Relaxed point defects in Lu2Mo3O12 (C2/c)

Each is one defect in a periodic cell, named by the atoms that it adds and removes. Nearby atoms may have rearranged, and its site needn't be the most stable one. Unless it was free, the lattice is the bulk crystal's, which may come from another functional.

O in place of one Mo atom (Lu12Mo17O73, charge -1, atomic moments summing to 0.9 μB), loosely relaxed in r2SCAN:
102
Lattice="0 -11.1734 0 -3.7275 0 10.5544 -11.1304 -5.5867 -0.0601" pbc="T T T"
O -4.838 -6.111 0.342
O -1.141 -0.544 0.39
O -4.328 -8.758 0.476
Mo -6.542 -6.778 0.534
O -8.003 -14.2 0.6
O -0.535 -3.194 0.569
Mo -2.793 -1.29 0.614
O -10.675 -12.646 0.73
O -0.757 -6.245 0.715
O -8.279 -11.281 0.822
O -8.177 -5.966 0.831
Lu -6.434 -12.538 0.927
O -4.364 -11.604 0.888
Lu -2.84 -7.055 0.894
Lu -10.249 -6.92 0.913
O -1.576 -8.987 1.015
O -4.992 -3.284 1.102
O -8.832 -8.757 1.15
O -6.383 -7.598 2.081
O -10.697 -5.076 2.231
O -2.646 -2.091 2.181
O -10.877 -13.405 2.325
O -6.815 -10.742 2.321
O -3.259 -5.238 2.305
Mo -8.434 -9.9 2.478
Mo -12.02 -15.17 2.557
Mo -4.613 -4.181 2.619
O -6.045 -5.14 2.891
O -6.498 -13.32 3.048
O -9.86 -10.763 2.956
O -2.208 -10.669 3.064
O -2.77 -7.76 3.085
O -10.4 -7.575 3.063
O -7.956 -8.945 3.956
O -4.169 -3.293 4.128
O -11.587 -14.495 4.242
Lu -6.495 -6.97 4.232
Lu -10.252 -12.569 4.297
O -4.823 -11.595 4.327
O -8.559 -6.028 4.337
Lu -2.74 -1.344 4.315
O -12.314 -11.6 4.354
O -8.698 -14.311 4.643
Mo -6.441 -12.422 4.566
O -4.962 -8.716 4.642
Mo -2.762 -6.879 4.622
Mo -10.197 -6.823 4.637
O -8.134 -11.706 4.723
O -12.426 -8.757 4.658
O -4.419 -6.106 4.755
O -11.871 -6.147 4.925
O -10.473 -10.705 5.731
O -6.699 -5.063 5.65
O -3.03 -10.657 5.773
O -9.862 -8.086 5.781
O -6.143 -2.42 5.805
Mo -12.139 -9.924 5.902
Mo -4.691 -9.898 5.886
O -2.481 -8.036 5.885
Mo -8.377 -4.337 5.853
O -6.303 -10.726 6.112
Lu -8.394 -9.813 6.092
O -9.995 -5.162 6.139
Lu -12.089 -15.374 6.227
O -2.618 -5.151 6.238
Lu -4.664 -4.206 6.219
O -6.953 -7.903 6.278
O -10.624 -13.483 6.44
O -3.216 -2.292 6.406
O -12.012 -9.046 7.43
O -4.618 -9.042 7.437
O -8.247 -3.506 7.404
O -8.788 -11.569 7.545
O -5.115 -6.06 7.536
O -12.521 -5.969 7.614
Mo -6.517 -7.052 7.823
Mo -10.192 -12.548 7.913
Mo -13.914 -6.989 7.862
O -7.877 -6.008 8.143
O -11.614 -11.585 8.245
O -4.177 -11.575 8.228
O -8.403 -9.019 8.234
O -12.179 -14.599 8.399
O -4.732 -3.533 8.353
O -6.125 -7.943 9.336
O -9.735 -13.48 9.389
O -13.501 -7.846 9.388
O -6.699 -10.776 9.528
O -14.017 -10.664 9.523
Lu -12.029 -9.767 9.61
Lu -4.677 -9.79 9.6
Lu -8.256 -4.231 9.566
O -10.41 -5.067 9.676
Mo -8.281 -9.912 9.758
O -9.905 -10.697 9.944
O -10.58 -8.004 9.9
Mo -4.5 -4.399 9.892
O -6.823 -2.481 9.944
Mo -12.047 -15.415 9.96
O -13.738 -16.123 10.086
O -6.213 -5.139 10.115
O -14.354 -13.495 10.297

O in place of one Mo atom (Lu12Mo17O73, charge -3, atomic moments summing to 0.9 μB), loosely relaxed in r2SCAN:
102
Lattice="0 -11.1734 0 -3.7275 0 10.5544 -11.1304 -5.5867 -0.0601" pbc="T T T"
O -10.622 -12.592 0.245
O -4.827 -6.121 0.328
O -4.306 -8.725 0.443
O -0.719 -6.269 0.376
O -1.133 -0.548 0.394
Mo -6.531 -6.772 0.535
O -0.537 -3.221 0.542
O -8.051 -14.135 0.625
Mo -2.802 -12.424 0.655
O -8.237 -11.163 0.768
O -8.167 -5.957 0.85
O -4.362 -11.563 0.944
Lu -2.785 -7.063 0.888
Lu -6.493 -12.41 1.023
O -1.522 -8.973 0.994
Lu -10.239 -6.931 0.95
O -4.993 -3.282 1.114
O -8.802 -8.737 1.193
O -6.344 -7.638 2.054
O -2.638 -2.092 2.197
O -3.26 -5.229 2.281
O -10.573 -5.078 2.265
O -10.864 -13.476 2.427
Mo -8.376 -10.042 2.421
Mo -11.842 -15.08 2.567
Mo -4.627 -4.19 2.622
O -6.774 -10.951 2.717
O -6.049 -5.185 2.865
O -9.81 -10.824 2.993
O -6.462 -13.436 3.075
O -2.079 -10.636 3.072
O -2.78 -7.725 3.093
O -10.479 -7.597 3.075
O -7.955 -8.968 3.912
O -4.151 -3.32 4.126
Lu -6.524 -7.025 4.2
Lu -10.31 -12.681 4.317
O -8.574 -6.064 4.336
Lu -2.699 -1.269 4.29
O -11.626 -14.583 4.396
O -12.331 -11.611 4.381
O -4.773 -11.624 4.402
Mo -6.465 -12.409 4.52
O -4.941 -8.728 4.616
Mo -10.204 -6.855 4.636
Mo -2.786 -6.882 4.649
O -8.738 -14.395 4.665
O -12.438 -8.768 4.666
O -8.186 -11.838 4.835
O -4.45 -6.115 4.757
O -11.852 -6.184 5.008
O -6.71 -5.081 5.656
O -10.503 -10.719 5.772
O -3.003 -10.655 5.81
Mo -4.689 -9.926 5.849
O -9.867 -8.12 5.782
O -6.14 -2.41 5.765
Mo -12.158 -9.925 5.92
O -2.522 -8.025 5.928
Mo -8.381 -4.361 5.912
Lu -8.408 -9.836 6.022
O -6.33 -10.713 6.055
O -6.953 -7.893 6.249
O -9.971 -5.202 6.218
O -2.65 -5.15 6.238
Lu -4.69 -4.186 6.199
Lu -12.087 -15.396 6.29
O -3.219 -2.287 6.41
O -10.607 -13.49 6.523
O -4.661 -9.089 7.412
O -12.046 -9.028 7.437
O -8.224 -3.474 7.434
O -8.774 -11.516 7.585
O -5.136 -6.05 7.551
O -12.512 -5.99 7.668
Mo -6.545 -7.045 7.802
Mo -13.919 -6.999 7.871
Mo -10.183 -12.502 7.954
O -7.9 -5.988 8.122
O -4.177 -11.58 8.241
O -8.392 -8.969 8.181
O -11.616 -11.552 8.27
O -4.841 -3.484 8.311
O -12.177 -14.602 8.435
O -14.047 -10.562 9.341
O -6.159 -7.946 9.305
O -9.742 -13.421 9.434
O -13.523 -7.832 9.414
O -6.707 -10.765 9.52
Lu -4.689 -9.795 9.602
Lu -8.262 -4.195 9.59
Mo -8.267 -9.86 9.705
Lu -12.067 -9.749 9.666
O -10.407 -5.017 9.728
O -14.375 -13.461 9.829
Mo -4.536 -4.381 9.828
O -9.871 -10.638 9.944
O -10.582 -7.966 9.871
Mo -12.06 -15.382 10.009
O -6.85 -2.43 9.977
O -13.744 -16.101 10.125
O -6.266 -5.098 10.11

O in place of one Mo atom (Lu12Mo17O73, charge -5, atomic moments summing to 0.8 μB), loosely relaxed in r2SCAN:
102
Lattice="0 -11.1734 0 -3.7275 0 10.5544 -11.1304 -5.5867 -0.0601" pbc="T T T"
O -0.662 -6.512 0.179
O -8.174 -13.853 0.321
O -4.266 -8.681 0.406
O -1.042 -0.559 0.373
O -4.832 -6.028 0.46
Mo -2.731 -12.37 0.621
O -0.513 -3.293 0.574
O -8.26 -11.162 0.814
Mo -6.571 -6.778 0.755
O -4.328 -11.51 0.877
Lu -2.813 -7.06 0.885
Lu -6.487 -12.366 0.973
O -1.555 -9.015 0.983
Lu -10.2 -6.941 1.047
O -8.859 -8.799 1.225
O -4.9 -3.292 1.22
O -8.127 -6.29 1.463
O -6.064 -7.75 2.163
O -2.592 -1.981 2.201
O -10.906 -13.478 2.383
Mo -8.418 -10.068 2.448
O -3.164 -5.271 2.386
O -10.656 -5.102 2.38
Mo -11.902 -15.059 2.588
O -6.771 -10.924 2.739
Mo -4.596 -4.28 2.661
O -6.084 -5.202 2.869
O -6.562 -13.42 3.019
O -9.884 -10.824 2.978
O -2.179 -10.597 3.082
O -2.813 -7.739 3.086
O -10.507 -7.591 3.164
O -8.012 -8.954 3.934
O -4.189 -3.312 4.116
Lu -6.602 -7.031 4.175
Lu -10.36 -12.665 4.263
Lu -2.715 -1.18 4.295
O -11.738 -14.549 4.402
O -12.371 -11.564 4.353
O -4.813 -11.617 4.377
O -8.608 -6.026 4.393
Mo -6.517 -12.384 4.453
O -8.776 -14.371 4.644
O -5.008 -8.691 4.637
Mo -2.842 -6.823 4.601
O -12.486 -8.686 4.677
Mo -10.249 -6.797 4.706
O -4.514 -6.06 4.717
O -8.233 -11.81 4.775
O -11.898 -6.117 5.058
O -10.533 -10.609 5.662
O -6.755 -5.037 5.733
O -6.177 -2.385 5.717
O -3.074 -10.61 5.847
Mo -12.192 -9.898 5.877
Mo -4.766 -9.907 5.854
O -9.89 -8.043 5.87
O -2.61 -7.931 5.907
Mo -8.436 -4.309 5.922
O -6.399 -10.722 6.035
Lu -8.468 -9.846 6.059
O -10.014 -5.146 6.211
O -2.696 -5.116 6.191
Lu -4.727 -4.126 6.209
O -10.719 -13.314 6.336
O -7.013 -7.832 6.281
Lu -12.18 -15.226 6.405
O -3.215 -2.237 6.446
O -4.803 -9.068 7.396
O -8.35 -3.392 7.444
O -8.878 -11.629 7.528
O -12.042 -9.116 7.459
O -5.137 -5.975 7.573
O -12.473 -5.944 7.717
Mo -6.573 -6.957 7.803
Mo -13.874 -6.969 7.913
Mo -10.182 -12.735 7.989
O -11.056 -14.681 8.247
O -8.422 -9.095 8.197
O -7.953 -5.93 8.168
O -4.091 -11.515 8.321
O -4.847 -3.418 8.314
O -11.521 -11.714 8.44
O -13.489 -14.691 8.502
O -14.043 -10.535 9.319
O -6.2 -7.897 9.263
O -13.502 -7.835 9.437
O -6.608 -10.745 9.549
O -9.481 -13.33 9.608
Lu -4.402 -9.659 9.6
Mo -12.173 -15.148 9.744
Lu -12.03 -9.752 9.701
Lu -8.421 -4.2 9.673
Mo -8.216 -9.908 9.76
Mo -4.532 -4.369 9.798
O -10.671 -7.908 10.028
O -6.792 -2.461 10.036
O -9.881 -10.548 10.051
O -3.622 -7.39 10.07
O -6.233 -5.127 10.131
O -10.62 -5.039 10.121
O -13.497 -5.056 10.43

Lu in place of one O atom (Lu13Mo18O71, charge +1), loosely relaxed in r2SCAN:
102
Lattice="0 -11.1734 0 -3.7275 0 10.5544 -11.1304 -5.5867 -0.0601" pbc="T T T"
O -8.325 -13.772 0.432
O -4.903 -6.002 0.447
O -1.119 -0.554 0.376
O -4.367 -8.704 0.518
Mo -2.808 -12.394 0.577
Mo -6.582 -6.719 0.654
O -0.504 -3.218 0.674
Mo -10.122 -12.581 0.768
O -4.455 -11.577 0.843
O -0.75 -6.094 0.801
Lu -2.791 -6.97 0.865
Lu -10.213 -6.916 0.927
Lu -6.441 -12.592 0.959
O -8.168 -5.88 0.957
O -8.774 -8.856 1.054
O -1.458 -8.911 1.056
O -5.044 -3.257 1.162
O -6.981 -10.753 2.114
O -2.709 -2.033 2.148
O -6.438 -7.626 2.168
O -10.444 -13.537 2.267
O -10.702 -5.149 2.293
O -3.231 -5.237 2.361
O -9.602 -11.127 2.495
Mo -8.375 -9.801 2.538
Mo -12.026 -15.221 2.583
Mo -4.593 -4.177 2.663
O -2.246 -10.691 3.001
O -2.789 -7.811 3.019
O -6.01 -5.13 3.028
O -6.53 -13.26 3.113
O -10.21 -7.688 3.068
O -7.924 -8.979 4.093
O -11.656 -14.464 4.224
O -4.148 -3.282 4.16
Lu -10.152 -12.639 4.273
O -12.284 -11.6 4.28
Lu -6.439 -6.998 4.31
Lu -2.727 -1.346 4.31
O -4.833 -11.604 4.407
O -8.466 -6.037 4.412
Mo -2.711 -6.894 4.511
O -12.453 -8.81 4.639
Mo -10.114 -6.849 4.626
O -8.604 -14.364 4.707
Mo -6.419 -12.458 4.677
O -4.898 -8.705 4.723
O -8.096 -11.69 4.795
O -11.804 -6.186 4.848
O -4.311 -6.083 4.791
O -10.42 -10.679 5.635
O -2.966 -10.645 5.731
O -9.826 -8.077 5.811
Mo -12.064 -9.921 5.894
O -6.624 -5.214 5.946
Mo -8.33 -4.38 5.942
O -6.114 -2.506 5.887
Mo -4.627 -9.905 5.962
O -2.387 -7.932 5.951
Lu -12.032 -15.402 6.206
Lu -8.338 -9.82 6.194
O -9.962 -5.168 6.164
O -6.238 -10.705 6.25
Lu -4.596 -4.222 6.302
O -10.577 -13.477 6.394
O -6.906 -7.939 6.401
O -2.506 -5.214 6.427
O -3.171 -2.295 6.443
O -11.895 -8.989 7.385
O -4.346 -8.959 7.482
O -8.275 -3.479 7.456
O -8.83 -11.61 7.588
O -4.805 -6.175 7.643
O -12.509 -5.928 7.62
Mo -6.489 -6.906 7.822
Lu -13.845 -12.634 7.936
Mo -10.223 -12.588 7.911
Mo -13.909 -6.942 7.872
O -12.322 -14.403 8.239
O -11.744 -11.631 8.156
O -4.195 -11.535 8.174
O -7.905 -5.964 8.228
O -8.544 -9.144 8.352
O -4.45 -3.743 8.494
O -6.155 -7.864 9.301
O -9.796 -13.477 9.413
O -13.493 -7.822 9.389
Lu -11.992 -9.619 9.496
O -6.736 -10.719 9.642
Lu -4.68 -9.764 9.604
Lu -8.332 -4.171 9.61
O -10.502 -4.888 9.691
O -14.378 -13.556 9.819
O -13.828 -10.914 9.789
Mo -12.137 -15.305 9.892
Mo -8.386 -9.946 9.909
O -10.611 -7.879 9.948
O -6.845 -2.423 9.931
O -13.73 -16.159 10.045
O -10.116 -10.701 10.05
O -6.281 -5.015 10.115
Mo -4.514 -4.503 10.114

Lu in place of one O atom (Lu13Mo18O71, charge +3), loosely relaxed in r2SCAN:
102
Lattice="0 -11.1734 0 -3.7275 0 10.5544 -11.1304 -5.5867 -0.0601" pbc="T T T"
O -8.277 -13.936 0.343
O -4.93 -6.002 0.44
O -1.131 -0.549 0.403
O -4.353 -8.71 0.538
Mo -10.176 -12.619 0.557
Mo -2.825 -12.412 0.601
Mo -6.573 -6.774 0.685
O -0.527 -3.201 0.693
O -0.749 -6.12 0.793
O -4.478 -11.604 0.872
Lu -2.819 -6.976 0.873
Lu -10.202 -6.92 0.91
O -8.118 -5.879 0.937
Lu -6.461 -12.6 0.969
O -1.291 -8.873 1.076
O -8.833 -8.801 1.063
O -5.067 -3.281 1.156
O -7.382 -10.889 2.072
O -2.726 -2.095 2.144
O -9.997 -13.11 2.235
O -6.427 -7.687 2.183
O -10.663 -5.15 2.274
O -3.238 -5.288 2.381
Mo -8.496 -9.661 2.631
Mo -0.928 -9.734 2.619
Mo -4.595 -4.2 2.651
O -2.3 -10.765 2.922
O -2.823 -7.869 2.977
O -6 -5.161 3.015
O -6.526 -13.244 3.134
O -9.9 -10.568 3.069
O -10.115 -7.686 3.068
O -11.61 -14.409 4.074
O -7.8 -8.916 4.138
O -12.332 -11.576 4.241
O -4.161 -3.304 4.151
Lu -10.141 -12.528 4.321
Lu -6.428 -7.001 4.322
Lu -2.734 -1.391 4.303
O -4.836 -11.603 4.421
Mo -2.706 -6.909 4.434
O -8.447 -6.036 4.418
Mo -10.088 -6.845 4.629
O -8.594 -14.341 4.713
Mo -6.426 -12.455 4.7
O -12.427 -8.801 4.686
O -4.882 -8.717 4.726
O -11.783 -6.148 4.755
O -4.272 -6.09 4.8
O -8.096 -11.686 4.868
O -2.947 -10.657 5.689
O -10.482 -10.726 5.809
O -9.836 -8.092 5.805
Mo -4.609 -9.924 5.938
O -2.347 -7.948 5.868
O -6.608 -5.189 5.895
Mo -8.312 -4.373 5.921
O -6.105 -2.495 5.908
Mo -12.082 -9.875 5.988
Lu -12.005 -15.417 6.112
O -9.955 -5.169 6.14
Lu -8.338 -9.815 6.216
O -6.223 -10.692 6.264
Lu -4.605 -4.205 6.293
O -10.581 -13.487 6.41
O -6.902 -7.941 6.437
O -3.165 -2.313 6.44
O -2.504 -5.189 6.493
O -4.328 -8.957 7.443
O -8.262 -3.506 7.449
O -11.907 -8.926 7.458
O -8.824 -11.591 7.646
O -4.83 -6.18 7.639
O -12.49 -5.923 7.574
Lu -13.863 -12.648 7.804
Mo -10.227 -12.565 7.905
Mo -6.461 -6.963 7.86
Mo -13.881 -6.947 7.854
O -4.181 -11.543 8.128
O -12.366 -14.448 8.181
O -11.764 -11.649 8.206
O -7.83 -5.968 8.232
O -8.524 -9.136 8.376
O -4.456 -3.769 8.51
O -6.144 -7.923 9.321
O -9.819 -13.486 9.381
O -13.505 -7.825 9.378
Lu -4.684 -9.855 9.568
Lu -11.999 -9.624 9.563
O -10.525 -4.925 9.557
Lu -8.326 -4.168 9.606
O -14.405 -13.638 9.691
O -6.748 -10.734 9.667
Mo -12.116 -15.338 9.764
O -13.855 -10.933 9.859
Mo -8.391 -9.95 9.927
O -6.855 -2.422 9.936
O -13.686 -16.22 9.989
O -10.592 -7.911 9.958
O -10.112 -10.7 10.088
Mo -4.548 -4.478 10.139
O -6.3 -5.021 10.16

Lu in place of one O atom (Lu13Mo18O71, charge +5), loosely relaxed in r2SCAN:
102
Lattice="0 -11.1734 0 -3.7275 0 10.5544 -11.1304 -5.5867 -0.0601" pbc="T T T"
O -8.016 -14.217 0.549
O -1.122 -11.654 0.452
O -8.644 -11.594 0.514
O -0.496 -3.198 0.493
O -4.213 -8.666 0.584
Mo -6.459 -6.792 0.639
O -4.746 -5.982 0.599
Mo -10.233 -12.47 0.709
Mo -2.767 -12.434 0.667
Lu -10.162 -6.91 0.832
Lu -6.493 -12.52 0.922
Lu -2.74 -6.948 0.919
O -8.113 -6.02 0.878
O -4.343 -11.667 1.038
O -8.732 -8.886 1.175
O -1.343 -8.846 1.188
O -0.657 -5.953 1.168
O -5.018 -3.217 1.151
O -10.083 -13.41 2.185
O -6.366 -7.651 2.171
O -2.424 -2.235 2.184
O -10.656 -5.266 2.344
O -2.985 -5.015 2.298
O -7.005 -10.794 2.397
Lu -0.933 -4.043 2.433
Mo -4.619 -4.234 2.548
Mo -12.026 -15.388 2.603
Mo -8.43 -9.837 2.646
O -2.321 -10.778 2.934
O -10.008 -10.714 2.926
O -10.563 -7.918 2.911
O -6.048 -5.166 2.872
O -6.639 -13.244 3.066
O -2.549 -7.349 3.306
O -4.301 -3.265 4.014
O -11.648 -14.509 4.135
O -8.011 -8.844 4.082
O -8.749 -6.191 4.188
Lu -10.082 -12.767 4.314
O -4.862 -11.559 4.334
Lu -6.644 -6.914 4.266
Lu -2.833 -1.379 4.279
O -12.516 -8.913 4.442
Mo -10.285 -7.023 4.467
Mo -6.517 -12.351 4.554
O -8.707 -14.384 4.677
O -8.217 -11.603 4.73
O -4.695 -8.495 4.718
O -11.853 -6.186 4.762
Mo -3.223 -7.134 4.889
O -4.638 -5.977 4.855
O -10.795 -10.894 5.515
O -3.018 -10.706 5.71
O -10.079 -8.261 5.704
O -6.897 -5.128 5.738
O -2.44 -5.478 5.842
O -6.247 -2.37 5.792
Mo -12.197 -9.911 5.904
Mo -4.646 -9.945 5.87
O -6.321 -10.635 6.031
Mo -8.488 -4.301 6.022
O -2.389 -8.096 6.063
Lu -4.863 -4.08 6.114
Lu -12.049 -15.465 6.248
Lu -8.369 -9.748 6.234
O -9.99 -5.237 6.243
O -3.159 -2.451 6.288
O -10.65 -13.561 6.394
O -6.873 -7.87 6.394
O -4.526 -9.23 7.438
O -8.944 -11.539 7.461
O -12.109 -9.107 7.455
O -12.552 -6.125 7.508
O -8.295 -3.379 7.503
O -5.115 -5.827 7.604
Mo -13.912 -7.156 7.821
Mo -10.236 -12.629 7.902
Mo -6.496 -6.907 7.886
O -4.114 -11.689 8.223
O -7.916 -5.967 8.24
O -4.674 -3.27 8.208
O -11.614 -11.624 8.253
O -12.061 -14.737 8.377
O -8.428 -9.044 8.366
O -6.027 -7.845 9.345
O -9.729 -13.44 9.433
O -14.197 -10.77 9.442
O -13.443 -7.95 9.391
Lu -11.986 -9.793 9.618
Lu -4.604 -9.817 9.636
Mo -4.569 -4.276 9.639
Lu -8.318 -4.166 9.613
O -6.729 -10.75 9.661
O -10.333 -5.124 9.743
Mo -8.289 -9.859 9.918
O -14.329 -13.541 9.969
O -10.477 -8.007 9.994
O -6.142 -5.093 10.007
Mo -11.986 -4.327 9.961
O -6.766 -2.451 9.999
O -13.686 -16.195 10.096
O -9.936 -10.646 10.154

Lu in place of one O atom (Lu13Mo18O71, charge -1), loosely relaxed in r2SCAN:
102
Lattice="0 -11.1734 0 -3.7275 0 10.5544 -11.1304 -5.5867 -0.0601" pbc="T T T"
O -8.4 -11.82 0.448
O -1.108 -0.537 0.399
Mo -10.035 -12.607 0.492
O -4.243 -8.634 0.524
Mo -2.774 -12.404 0.644
Mo -6.639 -6.618 0.573
O -0.498 -3.241 0.577
O -0.555 -6.198 0.818
O -4.835 -5.979 0.779
O -4.351 -11.507 0.945
O -1.259 -8.848 0.945
Lu -10.247 -6.971 0.868
Lu -6.32 -12.453 1.014
O -8.784 -8.885 1.024
Lu -2.717 -6.971 0.962
O -8.322 -5.814 1.109
O -4.946 -3.29 1.322
O -6.606 -7.605 2.133
O -9.942 -13.408 2.177
O -2.58 -2.057 2.172
O -10.634 -4.951 2.273
O -6.906 -10.718 2.391
O -3.011 -5.253 2.438
Mo -8.307 -9.681 2.582
Mo -1.031 -9.548 2.629
Lu -8.469 -4.124 2.597
Mo -4.606 -4.474 2.692
O -9.661 -10.733 2.882
O -2.302 -10.717 2.897
O -6.4 -4.985 2.936
O -6.98 -13.379 2.953
O -2.496 -7.861 2.991
O -10.341 -7.66 3.006
O -8.673 -5.88 4.124
O -4.261 -3.324 4.066
O -11.566 -14.456 4.162
O -4.964 -11.754 4.164
O -7.979 -8.831 4.151
Lu -6.568 -6.95 4.199
Lu -10.223 -12.517 4.293
O -12.212 -11.575 4.323
O -4.528 -6.048 4.333
Lu -2.823 -1.379 4.282
Mo -6.57 -12.498 4.516
Mo -10.235 -6.803 4.549
Mo -2.753 -6.809 4.536
O -12.42 -8.667 4.583
O -5.056 -8.67 4.633
O -8.763 -14.384 4.654
O -8.18 -11.706 4.846
O -11.878 -6.077 4.789
O -3.101 -10.662 5.594
O -10.429 -10.559 5.632
Mo -12.148 -9.934 5.736
Mo -4.727 -9.876 5.847
O -2.53 -8.013 5.759
O -9.848 -7.938 5.795
O -6.856 -5.117 5.819
O -6.262 -2.523 5.766
O -2.702 -5.171 5.952
O -6.289 -10.754 6.102
Mo -8.453 -4.276 6.083
Lu -12.11 -15.316 6.181
Lu -8.409 -9.815 6.206
O -10.018 -5.155 6.219
Lu -4.712 -4.191 6.163
O -10.648 -13.443 6.316
O -3.293 -2.335 6.343
O -7 -7.885 6.404
O -12.128 -9.184 7.358
O -4.54 -9.082 7.41
O -12.67 -5.981 7.471
O -5.087 -6.042 7.468
O -8.918 -11.658 7.598
O -8.436 -3.36 7.597
Mo -6.54 -6.94 7.86
Mo -2.862 -1.471 7.885
Mo -10.249 -12.741 7.964
O -4.285 -11.684 8.177
O -11.774 -14.582 8.271
O -11.57 -11.654 8.271
O -8.497 -9.074 8.337
O -7.907 -5.904 8.277
O -4.595 -3.624 8.375
O -13.49 -7.91 9.343
O -6.074 -7.884 9.308
Lu -12.004 -9.771 9.524
Lu -4.646 -9.838 9.524
O -9.744 -13.424 9.613
O -13.972 -10.875 9.612
O -6.707 -10.73 9.603
Mo -12.209 -15.447 9.843
O -13.879 -13.851 9.781
Lu -8.33 -4.156 9.79
Mo -8.297 -9.862 9.904
O -10.649 -7.805 9.908
Mo -4.491 -4.467 9.944
O -13.789 -5.179 9.963
O -10.397 -4.902 10.006
O -6.836 -2.434 9.993
O -6.197 -5.117 10.13
O -9.975 -10.529 10.18

Lu in place of one O atom (Lu13Mo18O71, charge +2, atomic moments summing to 0.9 μB), loosely relaxed in r2SCAN:
102
Lattice="0 -11.1734 0 -3.7275 0 10.5544 -11.1304 -5.5867 -0.0601" pbc="T T T"
O -8.305 -13.702 0.414
O -4.902 -6 0.436
O -1.108 -0.553 0.381
O -4.365 -8.705 0.516
Mo -2.795 -12.398 0.577
Mo -6.577 -6.721 0.659
O -0.487 -3.23 0.67
Mo -10.123 -12.587 0.76
O -4.445 -11.582 0.842
O -0.754 -6.095 0.824
Lu -2.794 -6.969 0.873
Lu -10.208 -6.915 0.929
Lu -6.414 -12.608 0.955
O -8.153 -5.881 0.973
O -8.76 -8.874 1.08
O -1.459 -8.907 1.065
O -5.031 -3.26 1.162
O -6.971 -10.765 2.123
O -2.697 -2.036 2.146
O -6.419 -7.632 2.167
O -10.46 -13.513 2.274
O -10.696 -5.138 2.295
O -3.232 -5.253 2.365
Mo -8.363 -9.83 2.549
Mo -12.028 -15.225 2.585
O -9.63 -11.093 2.566
Mo -4.588 -4.183 2.661
O -2.244 -10.696 3.002
O -2.816 -7.83 3.034
O -6.009 -5.129 3.017
O -6.531 -13.262 3.116
O -10.231 -7.679 3.069
O -7.935 -8.974 4.081
O -11.667 -14.456 4.223
O -4.148 -3.282 4.156
Lu -10.157 -12.642 4.281
O -12.311 -11.59 4.257
Lu -6.447 -6.981 4.3
Lu -2.725 -1.349 4.308
O -4.838 -11.602 4.411
O -8.472 -6.041 4.402
Mo -2.713 -6.895 4.503
O -12.459 -8.805 4.643
Mo -10.119 -6.849 4.623
O -8.606 -14.364 4.702
Mo -6.421 -12.459 4.675
O -4.916 -8.711 4.738
O -8.096 -11.689 4.801
O -4.3 -6.073 4.783
O -11.803 -6.176 4.854
O -10.441 -10.687 5.636
O -2.98 -10.644 5.733
O -9.834 -8.083 5.803
Mo -12.072 -9.906 5.906
O -2.4 -7.931 5.936
O -6.62 -5.203 5.907
Mo -8.325 -4.378 5.937
O -6.116 -2.5 5.888
Mo -4.638 -9.908 5.964
Lu -12.031 -15.408 6.209
Lu -8.36 -9.824 6.198
O -9.952 -5.165 6.172
O -6.246 -10.704 6.257
Lu -4.595 -4.208 6.297
O -10.572 -13.488 6.402
O -6.924 -7.936 6.407
O -2.505 -5.208 6.433
O -3.175 -2.293 6.447
O -11.893 -8.967 7.386
O -8.257 -3.484 7.445
O -4.37 -8.957 7.469
O -8.867 -11.609 7.589
O -4.828 -6.178 7.622
O -12.513 -5.923 7.625
Mo -6.474 -6.936 7.825
Lu -13.827 -12.629 7.936
Mo -10.242 -12.599 7.915
Mo -13.908 -6.942 7.876
O -12.308 -14.37 8.22
O -11.737 -11.605 8.153
O -4.193 -11.531 8.173
O -7.856 -5.95 8.202
O -8.542 -9.159 8.356
O -4.456 -3.759 8.498
O -6.174 -7.888 9.29
O -9.772 -13.479 9.401
O -13.492 -7.825 9.394
Lu -11.99 -9.607 9.492
O -6.732 -10.72 9.645
Lu -4.66 -9.778 9.615
Lu -8.315 -4.172 9.611
O -10.5 -4.87 9.679
O -14.399 -13.564 9.788
O -13.825 -10.928 9.766
Mo -12.137 -15.298 9.884
Mo -8.384 -9.955 9.918
O -6.831 -2.431 9.934
O -10.611 -7.878 9.953
O -13.722 -16.168 10.052
O -10.118 -10.705 10.063
O -6.269 -5.035 10.115
Mo -4.503 -4.517 10.118
